Relaxed surfaces of Th2LaTeSb3 (Cc)

Miller indices refer to the conventional cell with roughly a = 9.5 Å, b = 13.5 Å, c = 8.3 Å, beta = 125.3°. A slab's termination, or an adsorbate's site, needn't be the most stable one. Unless it was free, the lattice is the bulk crystal's, which may come from another functional.

A (021) slab (6 La, 18 Sb, 6 Te and 12 Th atoms), relaxed in r2SCAN+rVV10 with the first 16 atoms held:
42
Lattice="9.5018 0 0 -0.0191 9.484 0 0 0 29.8429" pbc="T T F"
La 4.783 5.971 12.521
La 9.489 3.6 12.571
Te 3.151 3.079 13.299
Sb 1.632 6.405 13.326
Th 2.39 9.452 13.812
Sb 8.777 0.734 14.157
Sb 5.526 8.774 14.175
Th 6.021 2.337 14.941
Th 8.324 7.137 14.884
Sb 8.741 4.053 15.716
Te 5.498 5.446 15.687
Th 2.333 4.763 16.124
Sb 3.169 1.681 16.539
Sb 1.597 7.843 16.561
La 0.021 1.219 17.272
La 4.708 8.332 17.322
La 5.187 8.311 8.134
Sb 6.092 1.761 8.442
Te 8.174 7.623 8.417
Sb 4.106 5.522 9.234
Th 7.213 4.618 9.298
Sb 0.77 4.021 9.388
Th 3.51 2.491 10.171
Th 1.316 7.018 10.257
Te 0.799 0.687 10.886
Sb 3.997 8.851 10.97
Th 7.182 0.05 11.342
Sb 7.92 6.448 11.831
Sb 6.345 3.069 11.863
Sb 6.328 1.695 17.995
Te 7.857 7.79 17.994
Th 7.182 4.684 18.646
Sb 3.986 5.424 18.919
Sb 0.771 4.042 18.971
Th 3.454 2.315 19.64
Th 1.256 7.13 19.639
Te 0.678 0.691 20.471
Th 7.071 0.154 20.563
Sb 4.022 8.725 20.6
Sb 6.038 2.989 21.438
Sb 8.079 6.648 21.35
La 5.162 5.948 21.791

A (010) slab (4 La, 12 Sb, 4 Te and 8 Th atoms), relaxed in r2SCAN+rVV10:
28
Lattice="8.2007 0 0 -2.7387 7.7533 0 0 0 29.0886" pbc="T T F"
Te 1.641 0.047 7.785
Sb 6.391 3.125 8.862
Th 0.411 5.29 8.977
La 3.465 2.015 9.588
Sb 3.504 5.409 9.843
Th 7.67 0.497 10.3
Sb 0.923 3.137 11.265
Sb -0.455 7.029 11.305
Th 6.002 4.35 11.944
Sb 5.104 1.328 12.262
La 2.069 5.826 12.825
Sb 5.051 7.137 13.428
Th 2.068 1.385 13.708
Te -0.14 3.822 14.488
Te 3.96 3.822 14.6
Th 6.168 1.385 15.381
Sb 0.95 7.137 15.66
La -2.031 5.826 16.264
Sb 1.004 1.328 16.827
Th 1.902 4.35 17.145
Sb 5.023 3.137 17.823
Sb 3.645 7.029 17.784
Th 3.57 0.497 18.788
Sb -0.596 5.409 19.246
La -0.635 2.015 19.5
Th 4.512 5.29 20.111
Sb 2.29 3.125 20.227
Te 5.742 0.047 21.304

A (021) slab (6 La, 18 Sb, 6 Te and 12 Th atoms), relaxed in r2SCAN+rVV10 with the first 17 atoms held:
42
Lattice="9.5018 0 0 -0.0191 9.484 0 0 0 29.4845" pbc="T T F"
Te 5.498 5.446 12.134
Sb 8.741 4.053 12.163
Th 2.333 4.763 12.571
Sb 3.169 1.681 12.986
Sb 1.597 7.843 13.008
La 0.021 1.219 13.719
La 4.708 8.332 13.768
Sb 6.372 1.653 14.524
Te 7.872 7.812 14.496
Th 7.13 4.701 15.009
Sb 0.764 4.023 15.373
Sb 3.996 5.467 15.355
Th 3.562 2.385 16.082
Th 1.24 7.069 16.139
Te 0.736 0.694 16.885
Sb 3.96 8.786 16.914
Th 7.072 0.012 17.322
Sb 7.832 6.544 8.135
Th 7.157 0.031 8.174
Sb 6.433 2.992 8.166
La 4.809 5.709 9.046
La 9.438 3.856 9.069
Te 3.055 3.015 9.684
Sb 1.703 6.512 9.699
Sb 8.891 0.819 10.516
Sb 5.413 8.712 10.52
Th 2.382 9.467 10.466
Th 8.372 7.164 11.249
Th 5.986 2.33 11.312
Sb 6.412 3.12 17.706
Sb 7.815 6.391 17.691
La 0.042 3.636 18.611
La 4.656 5.918 18.588
Te 3.173 2.974 19.416
Sb 1.524 6.475 19.432
Th 2.355 9.419 19.484
Sb 5.373 8.791 20.239
Sb 8.904 0.756 20.26
Th 6.198 2.313 20.629
Th 8.104 7.187 20.607
Sb 8.37 4.252 21.836
Te 5.736 5.285 21.754

A (20-1) slab (12 La, 36 Sb, 12 Te and 24 Th atoms), relaxed in r2SCAN+rVV10 with the first 34 atoms held:
84
Lattice="9.5018 0 0 0.0827 19.0035 0 0 0 29.8937" pbc="T T F"
Te 3.151 6.392 12.562
Sb 6.378 7.88 12.59
Te 3.192 15.893 12.562
Sb 6.42 17.382 12.59
La 9.489 7.121 13.081
La 9.53 16.622 13.081
Sb 0.764 0.766 13.517
Sb 8.741 3.976 13.541
Sb 0.805 10.268 13.517
Sb 8.783 13.478 13.541
Th 7.13 1.131 14.194
Th 7.171 10.633 14.194
Th 2.333 3.57 14.252
Th 2.374 13.071 14.252
Te 5.498 4.008 14.933
Te 5.54 13.51 14.933
Sb 3.996 0.787 14.961
Sb 4.037 10.289 14.961
La 4.783 7.175 15.452
La 4.824 16.677 15.452
Sb 1.632 6.371 15.888
Sb 7.931 7.909 15.912
Sb 1.674 15.872 15.888
Sb 7.972 17.411 15.912
Th 1.24 0.006 16.565
Th 8.324 4.814 16.623
Th 1.281 9.508 16.565
Th 8.365 14.316 16.623
Te 7.872 1.65 17.304
Sb 1.597 3.139 17.332
Te 7.913 11.152 17.304
Sb 1.639 12.641 17.332
La 4.708 2.379 17.823
La 4.749 11.881 17.823
Te 7.984 1.296 7.822
Sb 1.61 12.912 7.868
La 5.094 2.238 8.486
La 4.456 11.961 8.458
Sb 5.403 5.433 8.729
Sb 5.54 15.351 8.69
Sb 4.162 17.931 8.712
Sb 4.122 8.75 8.779
Th 2.296 15.383 9.549
Th 2.409 6.15 9.61
Th 7.091 8.047 9.639
Th 7.307 17.783 9.616
Sb 8.821 5.422 10.146
Te 0.718 8.799 10.15
Sb 8.714 15.01 10.249
Te 0.919 18.228 10.254
La 9.429 2.311 10.687
La 0.132 11.987 10.654
Sb 3.066 3.131 10.951
Sb 6.493 11.107 10.952
Sb 6.357 1.563 11.234
Sb 3.214 12.691 11.239
Th 6.028 4.704 11.753
Th 3.597 9.6 11.815
Th 6.063 14.234 11.809
Th 3.546 0.04 11.855
Sb 5.482 5.477 18.143
Sb 4.048 8.758 18.156
Sb 5.506 15.007 18.171
Sb 4.106 18.233 18.184
Th 2.418 15.485 19.045
Th 2.429 6.01 19.112
Th 7.145 17.678 19.098
Th 7.052 8.155 19.167
Sb 8.756 5.48 19.874
Te 0.758 8.781 19.851
Sb 8.77 14.989 19.884
Te 0.83 18.275 19.859
La 0.024 2.415 19.962
La 0.051 11.923 19.965
Sb 2.99 3.338 20.818
Sb 6.587 10.872 20.84
Sb 3.016 12.876 20.836
Sb 6.567 1.335 20.85
Th 3.657 0.323 20.973
Th 5.93 4.434 20.958
Th 3.668 9.808 20.973
Th 5.947 13.924 20.96
Sb 4.736 7.097 21.626
Te 4.803 16.612 21.778

A (110) slab (4 La, 12 Sb, 4 Te and 8 Th atoms), relaxed in r2SCAN+rVV10 with the first 10 atoms held:
28
Lattice="8.2007 0 0 2.731 7.7696 0 0 0 29.0876" pbc="T T F"
Sb 3.691 6.477 12.203
Th 8.868 1.938 12.784
Sb 3.644 0.639 13.467
La 8.888 6.374 13.657
Te 2.63 3.873 14.539
Te 6.731 3.888 14.548
Th 4.768 6.378 15.34
Sb 7.811 0.683 15.555
Th 4.805 1.894 16.225
Sb 7.744 6.439 16.807
Te 8.564 7.533 7.761
Sb 4.945 4.716 8.755
Th 7.158 2.467 8.887
Th 2.094 5.681 9.638
Sb 2.037 2.314 9.772
Th 6.263 7.27 10.339
Sb 6.404 0.701 11.215
Sb 7.762 4.587 11.17
La 4.659 3.399 11.964
Th 8.8 3.404 17.153
Sb 2.322 0.709 17.764
Sb 3.677 4.575 17.777
La 10.391 7.275 18.793
Sb 6.279 2.45 19.051
Th 6.185 5.713 19.38
La 3.162 2.45 20.22
Sb 8.999 4.631 20.193
Te 4.568 7.454 21.332

A (11-2) slab (6 La, 18 Sb, 6 Te and 12 Th atoms), relaxed in r2SCAN+rVV10 with the first 18 atoms held:
42
Lattice="8.2356 0 0 -0.0333 13.4385 0 0 0 27.2138" pbc="T T F"
Te 6.47 0.039 11.546
Te 2.35 6.749 11.552
Sb 3.727 2.297 11.657
Sb 7.777 4.413 11.688
Sb 1.295 10.027 12.327
Sb 5.412 10.052 12.31
Th 7.513 7.55 12.737
La 3.376 12.586 12.757
Sb 0.9 1.045 13.629
Sb 5.065 5.676 13.58
La 2.085 4.151 13.745
Th 6.186 2.595 13.753
Th 7.568 11.712 14.209
Th 3.495 8.434 14.26
Te 5.125 0.029 15.42
Te 0.976 6.757 15.415
Sb 6.469 9.015 15.525
Sb 2.283 11.131 15.557
Sb 5.13 11.379 7.953
Sb 6.787 3.055 8.449
Sb 2.756 3.422 8.395
La 0.488 5.5 8.916
Th 4.653 0.868 8.964
Sb 6.318 7.671 9.599
Sb 2.066 12.406 9.624
Th 3.592 9.57 9.929
La 7.484 10.854 9.894
Th 0.821 1.749 10.4
Th 4.88 4.917 10.351
Sb 8.092 3.379 16.071
Sb 4.061 3.379 16.518
La 6.049 5.998 16.653
Th 2.043 0.814 16.82
Th 0.723 9.201 17.489
La 4.812 10.878 17.554
Sb 3.542 7.81 17.74
Sb 7.83 12.188 17.66
Th 6.356 1.493 18.012
Th 1.697 4.966 17.991
Te 7.799 6.922 19.248
Te 3.894 13.39 19.25
Sb 0.759 2.372 19.371

A (100) slab (6 La, 18 Sb, 6 Te and 12 Th atoms), relaxed in r2SCAN+rVV10 with the first 18 atoms held:
42
Lattice="8.2007 0 0 0 13.4668 0 0 0 27.1382" pbc="T T F"
Sb 7.792 5.652 11.565
Sb 3.691 7.815 11.565
Sb 2.274 3.347 11.697
Sb 6.375 10.12 11.697
La 4.788 5.015 12.876
La 0.688 8.452 12.876
Th 3.436 0.883 13.46
Sb 6.442 2.267 13.485
Sb 2.341 11.2 13.485
Th 7.536 12.584 13.46
Th 0.668 4.171 14.333
Th 4.768 9.295 14.333
Te 2.63 6.724 14.889
Te 6.731 6.743 14.889
Sb 0.96 1.082 15.442
Sb 5.061 12.385 15.442
Sb 3.644 3.387 15.573
Sb 7.744 10.08 15.573
Sb 0.746 3.672 7.888
Sb 4.846 9.795 7.888
La 3.127 2.032 9.029
La 7.227 11.435 9.029
Sb 4.997 4.577 9.299
Sb 0.897 8.889 9.299
Th 2.066 5.877 9.622
Th 6.166 7.589 9.622
Th 7.455 2.742 10.444
Th 3.355 10.725 10.444
Te 5.232 0.09 10.618
Te 1.132 13.377 10.618
La 6.19 1.62 16.786
La 2.09 11.846 16.786
Sb 7.662 4.354 17.397
Th 4.853 6.144 17.43
Th 0.753 7.323 17.43
Sb 3.561 9.112 17.397
Th 1.968 2.504 18.105
Th 6.068 10.963 18.105
Te 4.012 0.158 18.824
Te 8.113 13.309 18.824
Sb 2.568 5.31 19.231
Sb 6.668 8.157 19.231

A (22-1) slab (6 La, 18 Sb, 6 Te and 12 Th atoms), relaxed in r2SCAN+rVV10 with the first 18 atoms held:
42
Lattice="8.2356 0 0 0.022 13.4084 0 0 0 27.1246" pbc="T T F"
Te 3.75 11.096 11.534
Sb 7.84 8.966 11.551
Sb 2.316 6.696 11.697
Sb 6.416 13.403 11.706
La 0.69 11.698 12.912
La 4.86 8.345 12.953
Th 7.546 2.463 13.384
Th 3.529 4.223 13.382
Te 2.383 1.035 13.483
Sb 6.502 5.61 13.512
Th 0.725 7.573 14.304
Th 4.882 12.517 14.396
Sb 2.726 10.041 14.881
Sb 6.845 10.043 14.912
Sb 5.098 2.253 15.428
Te 1.009 4.383 15.411
Sb 3.675 6.689 15.583
Sb 7.833 13.392 15.574
Sb 0.782 6.913 7.919
Sb 4.952 13.148 7.905
La 7.338 1.45 9.093
La 3.175 5.225 9.099
Te 5.03 7.931 9.224
Sb 0.962 12.205 9.318
Th 2.037 9.137 9.603
Th 6.299 10.988 9.607
Th 3.436 0.713 10.432
Th 7.559 5.944 10.514
Sb 5.355 3.429 10.724
Sb 1.248 3.252 10.759
La 2.148 1.698 16.821
La 6.227 4.926 16.796
Th 4.866 9.414 17.34
Th 0.855 10.662 17.345
Te 7.77 7.654 17.408
Sb 3.646 12.383 17.427
Th 6.14 0.966 18.139
Th 2.068 5.677 18.175
Sb 8.205 3.211 18.743
Sb 4.114 3.429 18.742
Sb 2.619 8.609 19.18
Te 6.786 11.396 19.239

A (13-1) slab (6 La, 18 Sb, 6 Te and 12 Th atoms), relaxed in r2SCAN+rVV10 with the first 18 atoms held:
42
Lattice="8.2228 0 0 -0.0144 13.4115 0 0 0 27.2419" pbc="T T F"
Te 3.205 1.049 11.658
Sb 7.266 12.401 11.702
Sb 0.424 3.419 11.772
Sb 4.515 10.152 11.767
Th 6.237 1.679 13.033
Th 2.012 11.738 13.029
Th 7.603 5.909 13.448
La 3.391 7.599 13.462
Te 4.57 4.402 13.583
Sb 0.404 9.047 13.67
Th 6.124 10.93 14.421
La 2.025 2.53 14.494
Sb 4.187 0.002 14.909
Sb 0.062 13.394 14.944
Te 5.936 7.736 15.54
Sb 7.261 3.428 15.649
Sb 1.789 5.677 15.584
Sb 3.155 10.106 15.654
Sb 1.669 3.377 7.922
Sb 4.712 5.74 7.954
Sb 5.959 10.322 7.972
Th 7.508 4.863 9.207
Th 3.807 8.453 9.198
Te 1.918 11.24 9.436
La 0.642 0.94 9.608
Sb 5.892 2.175 9.614
Th 4.831 12.541 9.681
Th 3.405 4.215 10.37
La 7.588 9.371 10.572
Sb 1.455 6.812 10.773
Sb 5.631 6.745 11.093
Th 4.689 5.058 16.836
Th 0.674 8.281 16.849
Th 1.976 12.889 17.21
La 6.205 0.858 17.257
Sb 3.391 2.337 17.654
Te 7.355 11.006 17.671
Th 0.808 4.212 18.219
La 4.906 8.832 18.279
Sb 6.945 6.439 18.772
Sb 2.721 6.74 18.838
Te 0.294 1.221 19.337

A (10-1) slab (6 La, 18 Sb, 6 Te and 12 Th atoms), relaxed in r2SCAN+rVV10 with the first 18 atoms held:
42
Lattice="8.2228 0 0 0 13.4668 0 0 0 27.0436" pbc="T T F"
Te 1.824 0.009 11.491
Te 5.936 6.724 11.491
Sb 0.404 9 11.686
Sb 4.515 11.2 11.686
Sb 2.807 3.347 12.219
Sb 6.919 3.387 12.219
Th 4.857 0.883 12.727
Th 0.745 5.851 12.727
Sb 3.155 7.815 13.599
Sb 7.266 12.385 13.599
Th 6.124 9.295 13.692
Th 2.012 10.905 13.692
La 0.645 1.719 14.196
La 4.757 5.015 14.196
Te 7.302 6.743 15.357
Te 3.19 13.458 15.357
Sb 5.881 2.267 15.552
Sb 1.77 4.467 15.552
Sb 2.885 1.915 7.921
Sb 6.996 4.819 7.921
Sb 5.528 9.992 8.339
Sb 1.417 10.208 8.339
Th 7.633 7.713 8.92
Th 3.522 12.487 8.92
Sb 5.996 0.991 9.716
Th 0.558 2.814 9.684
Th 4.669 3.92 9.684
Sb 1.885 5.742 9.716
La 3.354 8.492 10.314
La 7.465 11.709 10.314
Sb 0.159 10.145 16.392
Sb 4.27 10.055 16.392
Th 2.157 7.465 16.56
Th 6.269 12.735 16.56
Th 3.391 2.529 17.42
Th 7.502 4.204 17.42
Sb 0.465 1.22 17.821
Sb 4.576 5.513 17.821
La 6.351 8.176 17.941
La 2.239 12.025 17.941
Te 4.663 0.223 19.164
Te 0.551 6.511 19.164

A (10-1) slab (6 La, 18 Sb, 6 Te and 12 Th atoms), relaxed in r2SCAN+rVV10 with the first 18 atoms held:
42
Lattice="8.2228 0 0 0 13.4668 0 0 0 27.0436" pbc="T T F"
Te 1.824 0.009 11.491
Te 5.936 6.724 11.491
Sb 0.404 9 11.686
Sb 4.515 11.2 11.686
Sb 2.807 3.347 12.219
Sb 6.919 3.387 12.219
Th 4.857 0.883 12.727
Th 0.745 5.851 12.727
Sb 3.155 7.815 13.599
Sb 7.266 12.385 13.599
Th 6.124 9.295 13.692
Th 2.012 10.905 13.692
La 0.645 1.719 14.196
La 4.757 5.015 14.196
Te 7.302 6.743 15.357
Te 3.19 13.458 15.357
Sb 5.881 2.267 15.552
Sb 1.77 4.467 15.552
Sb 2.97 1.917 7.947
Sb 7.081 4.817 7.947
Sb 5.51 9.987 8.346
Sb 1.399 10.214 8.346
Th 7.618 7.757 8.926
Th 3.506 12.444 8.926
Sb 5.983 1.01 9.697
Th 0.602 2.775 9.721
Th 4.714 3.959 9.721
Sb 1.872 5.724 9.697
La 3.342 8.485 10.307
La 7.453 11.715 10.307
Sb 0.157 10.142 16.381
Sb 4.268 10.058 16.381
Th 2.158 7.467 16.563
Th 6.269 12.733 16.563
Th 3.389 2.527 17.421
Th 7.501 4.207 17.421
Sb 0.461 1.219 17.816
Sb 4.573 5.515 17.816
La 6.345 8.177 17.94
La 2.233 12.024 17.94
Te 4.661 0.217 19.162
Te 0.55 6.516 19.162

A (111) slab (6 La, 18 Sb, 6 Te and 12 Th atoms), relaxed in r2SCAN+rVV10 with the first 18 atoms held:
42
Lattice="8.2356 0 0 0.0554 13.4114 0 0 0 27.1917" pbc="T T F"
Sb 5.035 9.026 11.601
Te 1.024 11.086 11.619
Sb 7.862 6.693 11.696
Sb 3.739 13.378 11.708
Th 6.187 11.711 12.907
Th 2.085 8.357 13.005
La 4.769 2.508 13.398
Th 0.725 4.202 13.37
Sb 3.676 5.659 13.542
Te 7.829 1.013 13.563
La 6.219 7.57 14.347
Th 2.169 12.585 14.435
Sb 8.204 10.113 14.844
Sb 4.085 10.086 14.858
Sb 2.26 2.31 15.477
Te 6.485 4.37 15.496
Sb 0.964 6.663 15.584
Sb 5.142 13.388 15.572
Sb 2.402 13.173 7.834
Sb 6.324 6.765 7.892
Th 4.534 1.415 9.19
Th 0.397 5.275 9.159
Te 2.331 7.843 9.262
Sb 6.403 12.274 9.404
La 7.538 9.2 9.553
Th 3.528 10.961 9.607
La 0.66 0.745 10.425
Th 4.822 5.996 10.535
Sb 6.71 3.289 10.645
Sb 2.608 3.51 10.599
Th 7.61 1.757 16.848
Th 3.474 4.906 16.777
Te 4.918 7.602 17.44
La 2.133 9.477 17.449
Th 6.29 10.649 17.367
Sb 0.79 12.469 17.425
Th 7.512 5.822 18.19
La 3.36 0.906 18.251
Sb 5.459 3.296 18.714
Sb 1.32 3.553 18.693
Sb 7.978 8.692 19.212
Te 4.114 11.375 19.351

A (130) slab (6 La, 18 Sb, 6 Te and 12 Th atoms), relaxed in r2SCAN+rVV10 with the first 18 atoms held:
42
Lattice="8.2007 0 0 -0.0077 13.4386 0 0 0 27.2561" pbc="T T F"
Sb 6.422 3.383 11.66
Sb 3.703 5.67 11.705
Sb 7.736 7.759 11.744
Sb 2.334 10.128 11.667
Te 1.253 13.407 12.397
Te 5.354 13.398 12.381
La 3.419 2.567 12.868
Th 7.529 10.842 12.852
Sb 0.905 4.424 13.721
Sb 5.053 9.028 13.672
Th 6.13 5.891 13.778
La 2.049 7.574 13.778
Th 7.499 1.729 14.328
Th 3.428 11.727 14.38
Sb 0.953 10.112 15.545
Sb 2.274 1.049 15.628
Sb 5.072 3.418 15.551
Sb 6.434 12.399 15.59
Sb 5.183 1.357 7.926
Sb 1.289 12.049 7.881
Te 2.7 6.778 8.432
Te 6.742 6.448 8.466
La 0.61 9.252 9.004
Th 4.692 4.114 9.083
La 7.606 0.538 9.681
Sb 2.123 2.43 9.806
Sb 6.202 10.989 9.826
Th 3.451 12.885 9.76
Th 4.823 8.313 10.446
Th 0.76 5.111 10.484
Th 2.024 3.991 16.75
Te 8.013 6.585 16.772
Te 3.874 6.803 16.761
La 6.087 9.423 16.778
Th 0.662 12.626 17.613
La 4.791 0.819 17.683
Sb 7.777 2.227 17.909
Sb 3.582 11.258 17.894
Th 1.731 8.829 18.136
Th 5.867 4.647 18.159
Sb 3.517 3.264 19.389
Sb 7.719 10.397 19.427
